Relaxed structures from a DFT study of SiCl2 adsorbed on α-cristobalite SiO2(101) with 4.9 single silanols per nm²

They can include metastable forms and reference structures, such as a clean host or a free molecule. Learned potentials proposed many of the starting structures, and made any amorphous part.

A slab (Cl2H16O64Si33), relaxed in r2SCAN+rVV10 with the first 40 atoms held:
115
Lattice="12.8567 0 0 -2.0524 12.6918 0 0 0 29" pbc="T T F"
H 7.08 2.814 5
H 3.353 5.987 5
H -0.375 9.16 5
H 8.755 12.333 5
H 1.73 0.184 5.474
H 10.859 3.357 5.474
H 7.132 6.53 5.474
H 3.405 9.703 5.474
O 5.86 1.102 6.332
O 2.133 4.275 6.332
O 11.262 7.448 6.332
O 7.535 10.621 6.332
Si 6.589 2.542 6.355
Si 2.862 5.715 6.355
Si -0.866 8.888 6.355
Si 8.264 12.061 6.355
Si 2.254 0.294 6.843
O 9.267 0.518 6.773
Si 11.383 3.467 6.843
O 5.539 3.691 6.773
Si 7.656 6.64 6.843
O 1.812 6.864 6.773
Si 3.929 9.813 6.843
O 10.941 10.037 6.773
O 0 2.816 6.898
O 9.129 5.989 6.898
O 5.402 9.162 6.898
O 1.675 12.335 6.898
Si 5.232 0.017 7.345
O 2.383 1.84 7.29
Si 1.505 3.19 7.345
O 11.512 5.013 7.29
Si 10.634 6.363 7.345
O 7.785 8.186 7.29
Si 6.907 9.536 7.345
O 4.058 11.358 7.29
O 7.806 2.577 7.414
O 4.078 5.75 7.414
O 0.351 8.923 7.414
O 9.48 12.096 7.414
Si 9.107 1.719 7.853
O 10.408 2.675 7.865
Si 5.379 4.895 7.857
O 6.682 5.847 7.862
Si 1.649 8.066 7.855
O 2.955 9.019 7.864
Si 10.774 11.236 7.85
O -0.775 12.188 7.865
O 5.238 0.629 8.842
O 1.526 3.82 8.829
O 10.659 7.002 8.824
O 6.962 10.188 8.815
O 10.527 10.649 9.332
O 8.924 1.147 9.357
O 5.196 4.359 9.372
O 1.453 7.513 9.36
O 9.247 5.297 10.233
O 5.514 8.464 10.163
Si 6.292 9.882 10.236
Si 4.573 0.374 10.292
O 0.107 2.127 10.252
Si 0.875 3.554 10.278
Si 10.005 6.729 10.268
O 1.702 11.671 10.256
O -0.152 4.754 10.623
O 8.963 7.912 10.617
O 5.239 11.064 10.576
O 3.614 1.61 10.669
Si 9.417 1.337 10.889
Si 5.674 4.55 10.912
Si 1.929 7.706 10.898
Si 11.046 10.817 10.856
O -0.347 10.162 10.997
O 10.887 0.73 11.129
O 7.15 3.944 11.135
O 3.416 7.114 11.105
O -1.663 12.375 11.249
O 9.5 2.891 11.306
O 5.78 6.111 11.339
Si 4.956 7.494 11.345
O 2.036 9.262 11.326
O 5.763 0.325 11.398
Si 12.444 1.077 11.382
O 2.038 3.583 11.398
Si 8.7 4.29 11.389
O 11.169 6.761 11.388
O 7.426 9.912 11.382
Si 1.156 10.62 11.374
Si 5.061 12.213 11.687
O 8.367 0.511 11.819
Si 3.366 2.751 11.799
Si -0.374 5.892 11.757
O 0.905 6.88 11.836
Si 8.742 9.043 11.758
O 10.013 10.037 11.829
O 4.634 3.754 11.853
O -0.186 1.737 12.85
O 8.927 4.999 12.838
O 5.16 8.322 12.751
O 1.243 11.366 12.799
H 4.905 10.357 13.008
O 4.916 11.333 13.121
H 0.703 1.653 13.222
O 3.01 2.106 13.239
H 9.822 4.937 13.199
O -0.738 5.201 13.184
H 6.022 8.207 13.177
O 8.372 8.342 13.177
H -0.289 4.384 13.422
H 8.736 7.469 13.357
H 1.717 10.992 13.557
H 3.658 1.528 13.664
Cl 5.866 0.978 14.58
Si 4.788 11.809 15.053
Cl 3.067 10.507 15.265

A slab (Cl2H16O64Si33), relaxed in r2SCAN+rVV10 with the first 40 atoms held:
115
Lattice="12.8567 0 0 -2.0524 12.6918 0 0 0 29" pbc="T T F"
H 7.08 2.814 5
H 3.353 5.987 5
H -0.375 9.16 5
H 8.755 12.333 5
H 1.73 0.184 5.474
H 10.859 3.357 5.474
H 7.132 6.53 5.474
H 3.405 9.703 5.474
O 5.86 1.102 6.332
O 2.133 4.275 6.332
O 11.262 7.448 6.332
O 7.535 10.621 6.332
Si 6.589 2.542 6.355
Si 2.862 5.715 6.355
Si -0.866 8.888 6.355
Si 8.264 12.061 6.355
Si 2.254 0.294 6.843
O 9.267 0.518 6.773
Si 11.383 3.467 6.843
O 5.539 3.691 6.773
Si 7.656 6.64 6.843
O 1.812 6.864 6.773
Si 3.929 9.813 6.843
O 10.941 10.037 6.773
O 0 2.816 6.898
O 9.129 5.989 6.898
O 5.402 9.162 6.898
O 1.675 12.335 6.898
Si 5.232 0.017 7.345
O 2.383 1.84 7.29
Si 1.505 3.19 7.345
O 11.512 5.013 7.29
Si 10.634 6.363 7.345
O 7.785 8.186 7.29
Si 6.907 9.536 7.345
O 4.058 11.358 7.29
O 7.806 2.577 7.414
O 4.078 5.75 7.414
O 0.351 8.923 7.414
O 9.48 12.096 7.414
Si 10.771 11.235 7.848
Si 9.108 1.719 7.851
O 10.408 2.675 7.865
Si 5.38 4.896 7.854
O 6.682 5.849 7.862
Si 1.649 8.066 7.855
O 2.954 9.02 7.863
O -0.775 12.184 7.866
O 1.535 3.811 8.835
O 10.664 7.007 8.821
O 6.97 10.19 8.813
O 5.232 0.612 8.851
O 10.489 10.648 9.322
O 8.922 1.147 9.353
O 5.208 4.357 9.368
O 1.465 7.503 9.359
O 9.265 5.293 10.225
O 5.508 8.484 10.165
Si 6.303 9.892 10.237
Si 4.579 0.374 10.31
O 0.126 2.111 10.257
Si 0.89 3.539 10.287
Si 10.017 6.726 10.266
O 1.722 11.668 10.324
O -0.139 4.736 10.634
O 8.968 7.901 10.623
O 5.266 11.086 10.578
O 3.633 1.62 10.685
Si 11.042 10.795 10.834
Si 9.438 1.337 10.878
Si 5.7 4.562 10.9
Si 1.942 7.699 10.896
O -0.355 10.124 10.903
O 10.902 0.714 11.098
O 7.17 3.945 11.127
O 3.432 7.112 11.109
O -1.648 12.35 11.239
O 9.529 2.889 11.293
O 5.811 6.125 11.315
Si 4.971 7.5 11.344
O 2.039 9.255 11.32
O 5.775 0.337 11.418
Si 12.457 1.05 11.373
O 2.048 3.564 11.415
Si 8.723 4.285 11.381
O 11.185 6.754 11.382
O 7.436 9.908 11.385
Si 1.116 10.587 11.384
Si 5.083 12.232 11.687
O 8.39 0.523 11.819
Si 3.398 2.767 11.813
O 4.655 3.783 11.847
Si -0.361 5.884 11.758
O 0.922 6.865 11.834
Si 8.749 9.034 11.762
O 10.023 10.023 11.829
O -0.191 1.698 12.849
O 8.95 4.99 12.831
O 5.184 8.315 12.756
O 1.004 11.215 12.857
H 5.034 10.39 13.036
O 4.896 11.358 13.126
H 9.846 4.929 13.192
O -0.732 5.204 13.189
H 6.041 8.181 13.188
O 8.376 8.337 13.181
H 0.663 1.547 13.271
O 3.112 2.14 13.276
H -0.261 4.407 13.448
H 8.751 7.469 13.369
H 1.735 11.198 13.512
H 3.858 1.775 13.769
Cl 6.12 1.121 14.57
Si 3.701 11.706 14.652
Cl 5.115 11.059 16.053

A slab (Cl2H16O64Si33), relaxed in r2SCAN+rVV10 with the first 40 atoms held:
115
Lattice="12.8567 0 0 -2.0524 12.6918 0 0 0 29" pbc="T T F"
H 7.08 2.814 5
H 3.353 5.987 5
H -0.375 9.16 5
H 8.755 12.333 5
H 1.73 0.184 5.474
H 10.859 3.357 5.474
H 7.132 6.53 5.474
H 3.405 9.703 5.474
O 5.86 1.102 6.332
O 2.133 4.275 6.332
O 11.262 7.448 6.332
O 7.535 10.621 6.332
Si 6.589 2.542 6.355
Si 2.862 5.715 6.355
Si -0.866 8.888 6.355
Si 8.264 12.061 6.355
Si 2.254 0.294 6.843
O 9.267 0.518 6.773
Si 11.383 3.467 6.843
O 5.539 3.691 6.773
Si 7.656 6.64 6.843
O 1.812 6.864 6.773
Si 3.929 9.813 6.843
O 10.941 10.037 6.773
O 0 2.816 6.898
O 9.129 5.989 6.898
O 5.402 9.162 6.898
O 1.675 12.335 6.898
Si 5.232 0.017 7.345
O 2.383 1.84 7.29
Si 1.505 3.19 7.345
O 11.512 5.013 7.29
Si 10.634 6.363 7.345
O 7.785 8.186 7.29
Si 6.907 9.536 7.345
O 4.058 11.358 7.29
O 7.806 2.577 7.414
O 4.078 5.75 7.414
O 0.351 8.923 7.414
O 9.48 12.096 7.414
Si 9.1 1.716 7.849
O 10.408 2.667 7.866
Si 5.38 4.893 7.85
O 6.681 5.848 7.864
Si 1.652 8.067 7.855
O 2.954 9.021 7.862
Si 10.779 11.238 7.854
O -0.774 12.194 7.864
O 5.26 0.668 8.821
O 1.512 3.812 8.834
O 10.665 6.986 8.834
O 6.94 10.179 8.821
O 8.846 1.129 9.329
O 5.201 4.317 9.352
O 1.474 7.513 9.362
O 10.591 10.671 9.355
O 5.527 8.472 10.222
O 1.791 11.641 10.201
Si 4.622 0.365 10.264
O 0.069 2.156 10.278
Si 0.856 3.566 10.286
O 9.263 5.289 10.259
Si 10.023 6.719 10.288
Si 6.288 9.901 10.265
O 3.575 1.543 10.647
O 8.991 7.914 10.634
O 5.248 11.083 10.618
O -0.126 4.785 10.654
Si 9.389 1.286 10.844
O 10.856 0.63 10.948
Si 5.717 4.515 10.876
Si 1.968 7.704 10.895
Si 11.077 10.858 10.89
O 7.181 3.891 11.105
O 3.444 7.091 11.112
O -0.296 10.259 11.098
O 9.543 2.842 11.248
O 5.814 6.069 11.283
O 2.079 9.264 11.311
O -1.673 12.417 11.308
O 5.78 0.398 11.386
Si 12.354 1.08 11.356
O 2.063 3.576 11.375
Si 8.735 4.233 11.379
O 11.181 6.749 11.418
Si 4.99 7.455 11.372
O 7.454 9.926 11.384
Si 1.243 10.641 11.364
Si 3.392 2.743 11.695
O 8.37 0.504 11.83
O 4.663 3.71 11.818
Si -0.342 5.917 11.801
O 0.932 6.912 11.844
Si 8.767 9.059 11.76
O 10.048 10.044 11.834
Si 5.037 12.212 11.762
O 12.429 1.8 12.797
O 5.205 8.157 12.825
O 1.432 11.408 12.793
O 8.945 4.881 12.854
O 3.127 2.028 13.193
H 9.82 4.776 13.248
O -0.652 5.253 13.244
H 6.095 8.087 13.198
O 8.398 8.382 13.192
H 2.296 11.313 13.216
O 4.676 11.512 13.182
H 3.217 1.059 13.261
H 5.042 10.639 13.36
H 8.871 7.587 13.456
H -0.125 1.317 13.58
H 0.006 4.668 13.646
Si 2.146 2.873 14.723
Cl 1.355 0.928 15.245
Cl 3.838 2.91 15.966

A slab (Cl2H16O64Si33), relaxed in r2SCAN+rVV10 with the first 40 atoms held:
115
Lattice="12.8567 0 0 -2.0524 12.6918 0 0 0 29" pbc="T T F"
H 7.08 2.814 5
H 3.353 5.987 5
H -0.375 9.16 5
H 8.755 12.333 5
H 1.73 0.184 5.474
H 10.859 3.357 5.474
H 7.132 6.53 5.474
H 3.405 9.703 5.474
O 5.86 1.102 6.332
O 2.133 4.275 6.332
O 11.262 7.448 6.332
O 7.535 10.621 6.332
Si 6.589 2.542 6.355
Si 2.862 5.715 6.355
Si -0.866 8.888 6.355
Si 8.264 12.061 6.355
Si 2.254 0.294 6.843
O 9.267 0.518 6.773
Si 11.383 3.467 6.843
O 5.539 3.691 6.773
Si 7.656 6.64 6.843
O 1.812 6.864 6.773
Si 3.929 9.813 6.843
O 10.941 10.037 6.773
O 0 2.816 6.898
O 9.129 5.989 6.898
O 5.402 9.162 6.898
O 1.675 12.335 6.898
Si 5.232 0.017 7.345
O 2.383 1.84 7.29
Si 1.505 3.19 7.345
O 11.512 5.013 7.29
Si 10.634 6.363 7.345
O 7.785 8.186 7.29
Si 6.907 9.536 7.345
O 4.058 11.358 7.29
O 7.806 2.577 7.414
O 4.078 5.75 7.414
O 0.351 8.923 7.414
O 9.48 12.096 7.414
Si 9.106 1.717 7.848
Si 10.781 11.237 7.849
O 10.408 2.674 7.865
Si 5.375 4.89 7.854
O 6.679 5.845 7.863
Si 1.653 8.066 7.85
O 2.952 9.024 7.862
O -0.778 12.199 7.864
O 5.261 0.673 8.816
O 1.499 3.849 8.82
O 10.646 6.987 8.832
O 6.92 10.181 8.825
O 8.933 1.104 9.333
O 5.164 4.308 9.345
O 1.481 7.489 9.347
O 10.604 10.656 9.347
O 1.726 11.729 10.225
Si 4.577 0.444 10.253
O 0.046 2.246 10.282
Si 0.847 3.665 10.278
O 9.144 5.42 10.32
Si 9.986 6.801 10.291
O 5.502 8.531 10.281
Si 6.267 9.957 10.282
O 3.564 1.66 10.572
O -0.148 4.873 10.644
O 9.007 8.05 10.593
O 5.25 11.168 10.618
Si 9.384 1.366 10.864
Si 5.665 4.511 10.874
Si 1.976 7.736 10.871
Si 11.094 10.882 10.874
O 7.131 3.877 11.077
O 3.435 7.106 11.129
O -0.296 10.279 11.137
O 10.86 0.753 11.158
O 9.528 2.94 11.155
O 5.801 6.077 11.236
O 2.107 9.31 11.202
O -1.638 12.471 11.187
Si 12.407 1.118 11.312
O 5.731 0.456 11.386
O 2.025 3.655 11.382
Si 8.665 4.288 11.38
O 11.153 6.828 11.407
Si 4.985 7.461 11.393
O 7.437 10.005 11.4
Si 1.254 10.668 11.362
Si 3.33 2.768 11.732
O 8.332 0.612 11.827
O 4.617 3.738 11.843
Si -0.363 6.01 11.796
O 0.912 7.004 11.836
Si 8.763 9.152 11.757
O 10.033 10.154 11.846
Si 5.009 12.303 11.752
O 1.482 11.334 12.828
O -0.185 1.738 12.853
O 8.883 4.852 12.882
O 5.203 8.088 12.875
O 2.898 2.029 13.12
H 0.745 1.808 13.16
O -0.664 5.374 13.244
H 6.103 8.054 13.223
O 8.415 8.436 13.173
H 2.378 11.273 13.188
O 4.648 11.633 13.187
H 3.346 1.215 13.375
H 9.512 4.358 13.428
H 8.96 7.7 13.468
H 5.216 10.941 13.537
H 0.002 4.959 13.802
Si 11.344 2.265 14.254
Cl 11.229 0.309 15.044
Cl 0.125 3.071 15.392

A slab (Cl2H16O64Si33), relaxed in r2SCAN+rVV10 with the first 40 atoms held:
115
Lattice="12.8567 0 0 -2.0524 12.6918 0 0 0 29" pbc="T T F"
H 7.08 2.814 5
H 3.353 5.987 5
H -0.375 9.16 5
H 8.755 12.333 5
H 1.73 0.184 5.474
H 10.859 3.357 5.474
H 7.132 6.53 5.474
H 3.405 9.703 5.474
O 5.86 1.102 6.332
O 2.133 4.275 6.332
O 11.262 7.448 6.332
O 7.535 10.621 6.332
Si 6.589 2.542 6.355
Si 2.862 5.715 6.355
Si -0.866 8.888 6.355
Si 8.264 12.061 6.355
Si 2.254 0.294 6.843
O 9.267 0.518 6.773
Si 11.383 3.467 6.843
O 5.539 3.691 6.773
Si 7.656 6.64 6.843
O 1.812 6.864 6.773
Si 3.929 9.813 6.843
O 10.941 10.037 6.773
O 0 2.816 6.898
O 9.129 5.989 6.898
O 5.402 9.162 6.898
O 1.675 12.335 6.898
Si 5.232 0.017 7.345
O 2.383 1.84 7.29
Si 1.505 3.19 7.345
O 11.512 5.013 7.29
Si 10.634 6.363 7.345
O 7.785 8.186 7.29
Si 6.907 9.536 7.345
O 4.058 11.358 7.29
O 7.806 2.577 7.414
O 4.078 5.75 7.414
O 0.351 8.923 7.414
O 9.48 12.096 7.414
Si 5.38 4.893 7.85
Si 1.652 8.064 7.849
Si 10.78 11.236 7.848
Si 9.103 1.717 7.853
O 10.407 2.672 7.864
O 6.679 5.851 7.862
O 2.949 9.026 7.864
O -0.774 12.193 7.864
O 5.225 0.674 8.82
O 1.516 3.815 8.832
O 10.648 7.009 8.825
O 6.933 10.191 8.817
O 8.893 1.136 9.346
O 5.208 4.314 9.346
O 1.475 7.48 9.345
O 10.61 10.626 9.335
O 5.442 8.565 10.229
Si 4.571 0.497 10.278
O 0.014 2.248 10.319
Si 0.854 3.63 10.29
O 9.221 5.363 10.276
Si 9.991 6.787 10.279
Si 6.248 9.968 10.254
O 1.713 11.773 10.288
O 3.58 1.709 10.641
O -0.127 4.878 10.591
O 8.975 8 10.612
O 5.24 11.189 10.57
Si 9.392 1.344 10.875
Si 5.701 4.566 10.87
Si 1.961 7.71 10.872
Si 11.056 10.887 10.868
O 10.856 0.71 11.083
O 7.159 3.936 11.133
O 3.427 7.107 11.141
O 9.527 2.911 11.233
O 5.833 6.142 11.192
O 2.086 9.3 11.179
O -0.326 10.274 11.166
O -1.659 12.461 11.162
Si 1.222 10.639 11.315
O 5.748 0.487 11.383
Si 12.39 1.12 11.383
O 2.02 3.659 11.407
Si 8.709 4.294 11.391
O 11.157 6.832 11.4
Si 4.977 7.497 11.363
O 7.402 9.977 11.387
Si 8.731 9.131 11.75
Si 5.003 12.295 11.731
O 8.341 0.575 11.844
Si 3.362 2.843 11.794
O 4.635 3.839 11.837
Si -0.371 5.98 11.755
O 0.898 6.985 11.844
O 10.001 10.133 11.827
O 5.209 8.154 12.832
O -0.25 1.689 12.883
O 8.932 4.925 12.87
O 1.493 11.25 12.858
O 4.571 11.558 13.12
O 3.063 2.203 13.241
H 9.832 4.884 13.22
O -0.718 5.264 13.171
H 6.107 8.095 13.187
O 8.371 8.453 13.182
H 2.424 11.327 13.158
H 0.376 1.198 13.436
H 5.037 10.762 13.396
H -0.171 4.529 13.466
H 8.928 7.745 13.517
H 3.731 1.788 13.797
Si 0.172 11.781 14.262
Cl 0.064 9.83 15.066
Cl 1.812 12.595 15.391

A slab (Cl2H16O64Si33), relaxed in r2SCAN+rVV10 with the first 40 atoms held:
115
Lattice="12.8567 0 0 -2.0524 12.6918 0 0 0 29" pbc="T T F"
H 7.08 2.814 5
H 3.353 5.987 5
H -0.375 9.16 5
H 8.755 12.333 5
H 1.73 0.184 5.474
H 10.859 3.357 5.474
H 7.132 6.53 5.474
H 3.405 9.703 5.474
O 5.86 1.102 6.332
O 2.133 4.275 6.332
O 11.262 7.448 6.332
O 7.535 10.621 6.332
Si 6.589 2.542 6.355
Si 2.862 5.715 6.355
Si -0.866 8.888 6.355
Si 8.264 12.061 6.355
Si 2.254 0.294 6.843
O 9.267 0.518 6.773
Si 11.383 3.467 6.843
O 5.539 3.691 6.773
Si 7.656 6.64 6.843
O 1.812 6.864 6.773
Si 3.929 9.813 6.843
O 10.941 10.037 6.773
O 0 2.816 6.898
O 9.129 5.989 6.898
O 5.402 9.162 6.898
O 1.675 12.335 6.898
Si 5.232 0.017 7.345
O 2.383 1.84 7.29
Si 1.505 3.19 7.345
O 11.512 5.013 7.29
Si 10.634 6.363 7.345
O 7.785 8.186 7.29
Si 6.907 9.536 7.345
O 4.058 11.358 7.29
O 7.806 2.577 7.414
O 4.078 5.75 7.414
O 0.351 8.923 7.414
O 9.48 12.096 7.414
Si 9.109 1.721 7.848
O 10.408 2.678 7.863
Si 5.378 4.892 7.852
O 6.678 5.85 7.863
Si 1.649 8.064 7.851
O 2.953 9.019 7.865
Si 10.776 11.236 7.852
O -0.774 12.188 7.865
O 5.243 0.633 8.837
O 1.539 3.832 8.824
O 10.673 7.016 8.816
O 6.901 10.175 8.831
O 8.942 1.146 9.346
O 5.201 4.312 9.35
O 1.454 7.479 9.345
O 10.544 10.663 9.343
O 0.138 2.133 10.242
O 9.197 5.359 10.206
Si 4.592 0.4 10.294
Si 0.887 3.568 10.271
Si 9.998 6.765 10.253
O 5.47 8.532 10.293
Si 6.27 9.943 10.294
O 1.748 11.682 10.303
O 3.589 1.62 10.631
O -0.155 4.756 10.61
O 8.984 7.972 10.589
O 5.268 11.152 10.683
Si 9.452 1.389 10.865
Si 5.694 4.518 10.88
Si 1.931 7.671 10.88
Si 11.068 10.836 10.866
O -0.322 10.188 11.011
O 10.91 0.755 11.116
O 7.168 3.912 11.118
O 3.406 7.052 11.106
O 9.579 2.958 11.217
O 5.807 6.089 11.248
Si 8.711 4.312 11.35
O 2.059 9.23 11.275
O -1.639 12.395 11.264
O 5.771 0.437 11.406
Si 12.463 1.096 11.377
O 2.048 3.611 11.397
O 11.154 6.758 11.383
Si 4.943 7.441 11.37
O 7.448 9.951 11.397
Si 1.195 10.596 11.382
Si -0.388 5.888 11.746
O 8.386 0.65 11.828
Si 3.37 2.754 11.769
O 4.65 3.742 11.838
O 0.889 6.878 11.83
Si 8.758 9.075 11.756
O 10.037 10.061 11.845
Si 5.075 12.326 11.798
O -0.171 1.775 12.84
O 8.933 4.998 12.811
O 5.097 8.071 12.877
O 1.319 11.222 12.868
H 0.72 1.699 13.208
O 3.02 2.08 13.206
H 9.832 4.942 13.165
O -0.75 5.182 13.168
H 5.999 8.137 13.225
O 8.4 8.331 13.157
H 8.761 7.449 13.301
H -0.345 4.33 13.361
H 1.981 10.798 13.439
H 3.582 1.372 13.537
H 4.067 9.367 13.626
Si 4.739 11.474 13.939
O 3.707 10.209 13.976
Cl 6.512 10.946 14.81
Cl 5.87 0.247 15.043
